Crystal record: EuAuZn2Ge (I4mm)

This crystal was derived from CaAuZn2Ge (I4mm; itself a constructed crystal) by replacing Ca by Eu.

Method
The geometry is from PBEsol (our DFT code, 420 eV cutoff) under symmetry constraints. Values from the hybrid HSE06 (our DFT code) follow a separate relaxation.

Computing times, on virtual CPUs of a shared AMD EPYC server
Method | k-points | One run
PBEsol (our DFT code) | 9×9×9 | 90 s on 1 CPU
r2SCAN (our DFT code) | 9×9×9 | 90 s on 1 CPU
HSE06 (our DFT code) | 7×7×7 | 88 s on 8 CPUs
One run is the wall time to compute the 5-atom cell from scratch, at fixed geometry with those k-points, plus any analysis of its bands, orbitals and charges, which differs between methods.

PBEsol: Without U the 4f levels lie too near the Fermi level. HSE06: An open 4f shell can settle in one of several states, which need not be the lowest. HSE06 tends to make a metal's bands too wide and its moments too large, so a GGA is often nearer to measurement. The density of states is a broadened average over interpolated bands, and can be 20% or more from the value at the Fermi level itself. Bulk EuAuZn2Ge was computed with parallel spins. At its relaxed geometry under PBEsol, the lower of two antiparallel starts ends within 15 meV per magnetic atom, so the true order is left open.

Properties
Formation energy (eV/atom): PBEsol gives −0.540, HSE06 gives −0.506
Spin moment per atom (μB): PBEsol gives 1.36, HSE06 gives 1.43
Volume per atom (Å³): PBEsol gives 19.21, HSE06 gives 20.57
Density of states at E_F (states/eV per atom): PBEsol gives 1.28, HSE06 gives 0.27

It has no band gap in PBEsol, and the states at the Fermi level are mainly Eu f. It has none in HSE06 either. With 12×12×12 k-points in place of 9×9×9, PBEsol gives a density of states at E_F of 1.40 states/eV per atom. OFR2 in the program VASP has no result, as it failed a test of convergence.

Stability
At 0 K, PBEsol finds no imaginary vibration at the zone centre.

Structure
The crystal is tetragonal (I4mm). Its primitive cell in fractional coordinates:
a, b, c = 4.175, 4.175, 6.252 Å; α, β, γ = 109.5°, 109.5°, 90°
Eu 0.999 0.999 0.998
Zn 0.7604 0.2604 0.5207
Zn 0.2604 0.7604 0.5207
Ge 0.3923 0.3923 0.7846
Au 0.6213 0.6213 0.2425